Relaxed structures: Fm-3m KH(110) on P63/mmc Mg3BN3(10-10)

5 cells of KH(110) on 2 of Mg3BN3(10-10), with [1-12] along [1-210]; the film is strained by +4.5% and −3.6% in the plane and +0.7% along its normal. The learned potential PET-MAD placed the film on the substrate, for up to three pairs of terminations. DFT then relaxed up to 6 Å on each side of the interface, with the rest of the substrate held and the rest of the film rigid, and the same atoms of each slab alone.

The interface (24 B, 50 H, 50 K, 72 Mg and 72 N atoms), relaxed in r2SCAN+rVV10:
268
Lattice="-7.0422 0 0 -3.5211 -15.99 0 0 0 50.4" pbc="T T F"
Mg -7.046 -13.956 6.939
Mg -3.525 -13.956 6.939
N -7.046 -11.991 6.941
N -3.525 -11.991 6.941
Mg -7.043 -10.025 6.947
Mg -3.522 -10.025 6.947
N -8.805 -14.749 7.731
N -5.284 -14.749 7.731
N -8.802 -9.223 7.731
N -5.281 -9.223 7.731
B -5.282 -7.861 7.798
B -1.761 -7.861 7.798
B -5.282 -0.121 7.802
B -1.761 -0.121 7.802
Mg -8.805 -11.997 7.869
Mg -5.284 -11.997 7.869
N -5.282 -6.549 7.947
N -1.761 -6.549 7.947
N -5.281 -1.433 7.949
N -1.76 -1.433 7.949
Mg -5.282 -4.013 8.012
Mg -1.761 -4.013 8.012
Mg -7.042 -6.063 8.882
Mg -3.521 -6.063 8.882
N -7.043 -3.999 8.859
N -3.522 -3.999 8.859
Mg -7.042 -1.937 8.872
Mg -3.521 -1.937 8.872
Mg -8.804 -14.047 9.841
Mg -5.283 -14.047 9.841
Mg -8.802 -9.938 9.839
Mg -5.281 -9.938 9.839
N -8.804 -11.992 9.891
N -5.283 -11.992 9.891
N -7.042 -14.661 10.873
N -3.52 -14.661 10.873
Mg -7.042 -11.993 10.898
Mg -3.521 -11.993 10.898
N -7.041 -9.326 10.873
N -3.52 -9.326 10.873
B -7.043 -7.986 10.903
B -3.522 -7.986 10.903
N -7.042 -6.65 10.933
N -3.521 -6.65 10.933
Mg -7.042 -3.995 10.914
Mg -3.52 -3.995 10.914
N -7.042 -1.349 10.929
N -3.521 -1.349 10.929
B -7.044 -0.012 10.9
B -3.523 -0.012 10.9
Mg -5.282 -6.031 11.911
Mg -1.761 -6.031 11.911
N -5.282 -3.997 11.911
N -1.76 -3.997 11.911
Mg -5.282 -1.964 11.911
Mg -1.761 -1.964 11.911
Mg -7.042 -14.026 12.928
Mg -3.521 -14.026 12.928
N -7.042 -11.992 12.928
N -3.521 -11.992 12.928
Mg -7.042 -9.959 12.928
Mg -3.521 -9.959 12.928
N -8.803 -14.65 13.944
N -5.282 -14.65 13.944
Mg -8.803 -11.992 13.944
Mg -5.282 -11.992 13.944
N -8.803 -9.334 13.944
N -5.282 -9.334 13.944
B -5.282 -7.995 13.944
B -1.76 -7.995 13.944
N -5.282 -6.655 13.944
N -1.76 -6.655 13.944
Mg -5.282 -3.997 13.944
Mg -1.76 -3.997 13.944
N -5.282 -1.339 13.944
N -1.76 -1.339 13.944
B -5.282 0 13.944
B -1.761 0 13.944
Mg -7.042 -6.031 14.961
Mg -3.521 -6.031 14.961
N -7.042 -3.997 14.961
N -3.521 -3.997 14.961
Mg -7.042 -1.964 14.961
Mg -3.521 -1.964 14.961
Mg -8.803 -14.026 15.977
Mg -5.282 -14.026 15.977
N -8.803 -11.992 15.977
N -5.282 -11.992 15.977
Mg -8.803 -9.959 15.977
Mg -5.282 -9.959 15.977
N -7.042 -14.65 16.994
N -3.521 -14.65 16.994
Mg -7.042 -11.992 16.994
Mg -3.521 -11.992 16.994
N -7.042 -9.334 16.994
N -3.521 -9.334 16.994
B -7.042 -7.995 16.994
B -3.521 -7.995 16.994
N -7.042 -6.655 16.994
N -3.521 -6.655 16.994
Mg -7.042 -3.997 16.994
Mg -3.521 -3.997 16.994
N -7.042 -1.339 16.994
N -3.521 -1.339 16.994
B -3.521 0 16.994
B 0 0 16.994
Mg -5.282 -6.031 18.01
Mg -1.761 -6.031 18.01
N -5.282 -3.997 18.01
N -1.76 -3.997 18.01
Mg -5.282 -1.964 18.01
Mg -1.761 -1.964 18.01
Mg -7.022 -14.041 19.021
Mg -3.549 -14.049 19.02
N -3.527 -12.007 19.027
Mg -7.062 -9.96 19.038
Mg -3.505 -9.967 18.998
N -7.044 -12 19.066
B -8.794 -15.964 20.044
N -5.288 -14.692 19.998
N -8.803 -14.621 20.025
Mg -8.831 -12.097 20.045
N -5.259 -9.407 20.048
N -8.825 -9.325 19.989
B -5.263 -8.065 20.029
B -1.776 -7.986 20.006
N -5.266 -6.725 20.005
N -1.77 -6.649 20.017
Mg -5.268 -3.972 20.047
B -1.773 -0.041 20.037
Mg -5.261 -11.922 20.062
Mg -1.772 -3.98 20.053
N -1.772 -1.379 20.07
N -5.27 -1.316 20.06
Mg -7.026 -6.063 21.003
Mg -3.531 -6.052 21.036
N -7.034 -4.004 21.052
N -3.528 -4.017 21.087
Mg -7.033 -1.951 21.07
Mg -3.528 -1.983 21.156
Mg -5.329 -14.077 22.019
Mg -8.969 -9.938 21.986
Mg -8.759 -14.086 22.11
N -8.897 -12.017 22.124
N -5.227 -12.012 22.144
Mg -5.133 -9.924 22.139
Mg -7.067 -11.662 22.701
N -7.085 -9.552 22.927
N -7.033 -6.87 22.914
B -3.534 -15.964 23.026
N -7.018 -14.705 22.987
N -3.551 -14.631 22.998
N -3.475 -9.199 23.047
B -7.055 -8.214 22.951
B -3.501 -7.877 23.098
N -3.517 -6.529 23.133
Mg -3.53 -4.212 23.145
Mg -7.034 -3.974 23.072
N -7.027 -1.324 23.133
B -3.52 -0.033 23.12
Mg -3.535 -12.28 23.225
N -3.533 -1.383 23.193
Mg -1.611 -6.082 23.987
Mg -5.421 -6.157 24.05
Mg -5.264 -2.071 24.127
Mg -1.768 -2.022 24.114
N -5.316 -4.111 24.194
N -1.73 -4.06 24.191
H -3.689 -12.006 25.159
K -8.778 -9.656 25.331
K -6.169 -13.447 25.37
H -8.448 -7.059 25.522
H -5.51 -7.346 25.572
K -10.329 -15.36 25.761
H -1.708 -1.345 25.93
H -5.35 -1.549 26.007
K -7 -3.815 26.326
H -8.218 -14.206 26.453
K -3.483 -6.387 26.492
K -3.461 -3.343 26.505
K -4.995 -9.839 27.198
H -7.343 -11.089 27.394
K -3.635 -0.122 27.546
H -4.944 -14.417 27.686
K -9.706 -12.704 27.674
K -7.129 -6.936 27.655
H -2.733 -8.452 27.804
H -5.06 -5.054 27.958
K -6.389 -12.928 29.406
H -1.237 -5.065 29.352
H -8.848 -14.671 29.637
H -3.963 -11.369 29.578
K -8.512 -9.83 29.609
H -6.065 -8.292 29.623
H -3.307 -1.87 29.56
K -0.691 -0.127 29.599
K -3.693 -6.707 29.724
K -5.682 -3.44 29.751
H -5.366 -14.631 31.563
K -2.902 -13.032 31.563
H -7.479 -11.433 31.563
K -5.014 -9.834 31.563
H -2.549 -8.235 31.563
K -7.127 -6.636 31.563
H -4.662 -5.037 31.563
K -2.197 -3.438 31.563
H -6.775 -1.839 31.563
K -4.31 -0.24 31.563
H -8.887 -14.631 33.565
K -6.423 -13.032 33.565
H -3.958 -11.433 33.565
K -8.535 -9.834 33.565
H -6.071 -8.235 33.565
K -3.606 -6.636 33.565
H -1.141 -5.037 33.565
K -5.718 -3.438 33.565
H -3.254 -1.839 33.565
K -0.789 -0.24 33.565
H -5.366 -14.631 35.567
K -2.902 -13.032 35.567
H -7.479 -11.433 35.567
K -5.014 -9.834 35.567
H -2.549 -8.235 35.567
K -7.127 -6.636 35.567
H -4.662 -5.037 35.567
K -2.197 -3.438 35.567
H -6.775 -1.839 35.567
K -4.31 -0.24 35.567
H -8.887 -14.631 37.568
K -6.423 -13.032 37.568
H -3.958 -11.433 37.568
K -8.535 -9.834 37.568
H -6.071 -8.235 37.568
K -3.606 -6.636 37.568
H -1.141 -5.037 37.568
K -5.718 -3.438 37.568
H -3.254 -1.839 37.568
K -0.789 -0.24 37.568
H -5.365 -14.627 39.514
H -7.478 -11.429 39.514
H -2.549 -8.231 39.514
H -4.661 -5.033 39.514
H -6.774 -1.835 39.514
K -2.909 -13.032 39.562
K -5.022 -9.834 39.562
K -7.135 -6.636 39.562
K -2.205 -3.438 39.562
K -4.318 -0.24 39.562
H -8.89 -14.628 41.628
K -6.414 -13.024 41.562
H -3.96 -11.43 41.628
K -8.527 -9.826 41.562
H -6.073 -8.232 41.628
K -3.597 -6.628 41.562
H -1.143 -5.034 41.628
K -5.71 -3.43 41.562
H -3.256 -1.836 41.628
K -0.781 -0.232 41.562
H -5.364 -14.618 43.41
H -7.477 -11.42 43.41
H -2.547 -8.222 43.41
H -4.66 -5.024 43.41
H -6.772 -1.826 43.41
K -2.894 -13.029 43.502
K -5.007 -9.831 43.502
K -7.12 -6.633 43.502
K -2.19 -3.435 43.502
K -4.303 -0.237 43.502

The strained slab of Fm-3m KH(110) alone (50 H and 50 K atoms), relaxed in r2SCAN+rVV10:
100
Lattice="-7.0422 0 0 -3.5211 -15.99 0 0 0 32" pbc="T T F"
K -6.074 -12.877 7.124
H -3.81 -11.368 7.144
K -8.584 -9.869 7.11
K -4.08 -6.868 7.127
H -8.249 -14.397 7.194
H -6.337 -8.36 7.156
K -10.367 -15.944 7.313
H -1.952 -5.322 7.257
K -6.967 -3.683 7.402
H -1.611 -1.666 7.913
H -5.551 -1.905 8.691
H -4.928 -14.44 8.988
H -7.37 -11.383 9.01
K -5.058 -9.867 9.045
H -2.74 -8.354 9.013
K -7.484 -6.801 9.043
H -5.203 -5.249 8.953
K -3.073 -3.535 8.969
K -3.641 -0.119 8.995
K -9.681 -12.907 9.054
H -1.302 -5.003 10.917
K -0.664 -0.347 10.873
H -8.763 -14.651 10.954
K -6.31 -13.023 11.015
H -3.912 -11.418 11.042
K -8.555 -9.864 11.037
H -6.156 -8.274 11.037
K -3.747 -6.698 10.988
K -5.821 -3.45 11.005
H -3.174 -1.833 11.107
H -5.373 -14.651 12.97
K -2.908 -13.052 12.97
H -7.486 -11.453 12.97
K -5.021 -9.854 12.97
H -2.556 -8.255 12.97
K -7.133 -6.656 12.97
H -4.669 -5.057 12.97
K -2.204 -3.458 12.97
H -6.781 -1.859 12.97
K -4.317 -0.26 12.97
H -8.894 -14.651 14.971
K -6.429 -13.052 14.971
H -3.964 -11.453 14.971
K -8.542 -9.854 14.971
H -6.077 -8.255 14.971
K -3.612 -6.656 14.971
H -1.148 -5.057 14.971
K -5.725 -3.458 14.971
H -3.26 -1.859 14.971
K -0.795 -0.26 14.971
H -5.373 -14.651 16.973
K -2.908 -13.052 16.973
H -7.486 -11.453 16.973
K -5.021 -9.854 16.973
H -2.556 -8.255 16.973
K -7.133 -6.656 16.973
H -4.669 -5.057 16.973
K -2.204 -3.458 16.973
H -6.781 -1.859 16.973
K -4.317 -0.26 16.973
H -8.894 -14.651 18.974
K -6.429 -13.052 18.974
H -3.964 -11.453 18.974
K -8.542 -9.854 18.974
H -6.077 -8.255 18.974
K -3.612 -6.656 18.974
H -1.148 -5.057 18.974
K -5.725 -3.458 18.974
H -3.26 -1.859 18.974
K -0.795 -0.26 18.974
H -5.372 -14.647 20.921
H -7.485 -11.449 20.921
H -2.555 -8.251 20.921
H -4.668 -5.053 20.921
H -6.781 -1.855 20.921
K -2.916 -13.052 20.969
K -5.029 -9.854 20.969
K -7.142 -6.656 20.969
K -2.212 -3.458 20.969
K -4.325 -0.26 20.969
H -8.897 -14.647 23.035
K -6.421 -13.043 22.969
H -3.967 -11.449 23.035
K -8.534 -9.845 22.969
H -6.08 -8.251 23.035
K -3.604 -6.647 22.969
H -1.15 -5.053 23.035
K -5.717 -3.449 22.969
H -3.263 -1.855 23.035
K -0.787 -0.252 22.969
H -5.371 -14.638 24.816
H -7.483 -11.44 24.816
H -2.554 -8.242 24.816
H -4.667 -5.044 24.816
H -6.779 -1.846 24.816
K -2.901 -13.049 24.908
K -5.014 -9.851 24.908
K -7.126 -6.653 24.908
K -2.197 -3.455 24.908
K -4.309 -0.257 24.908
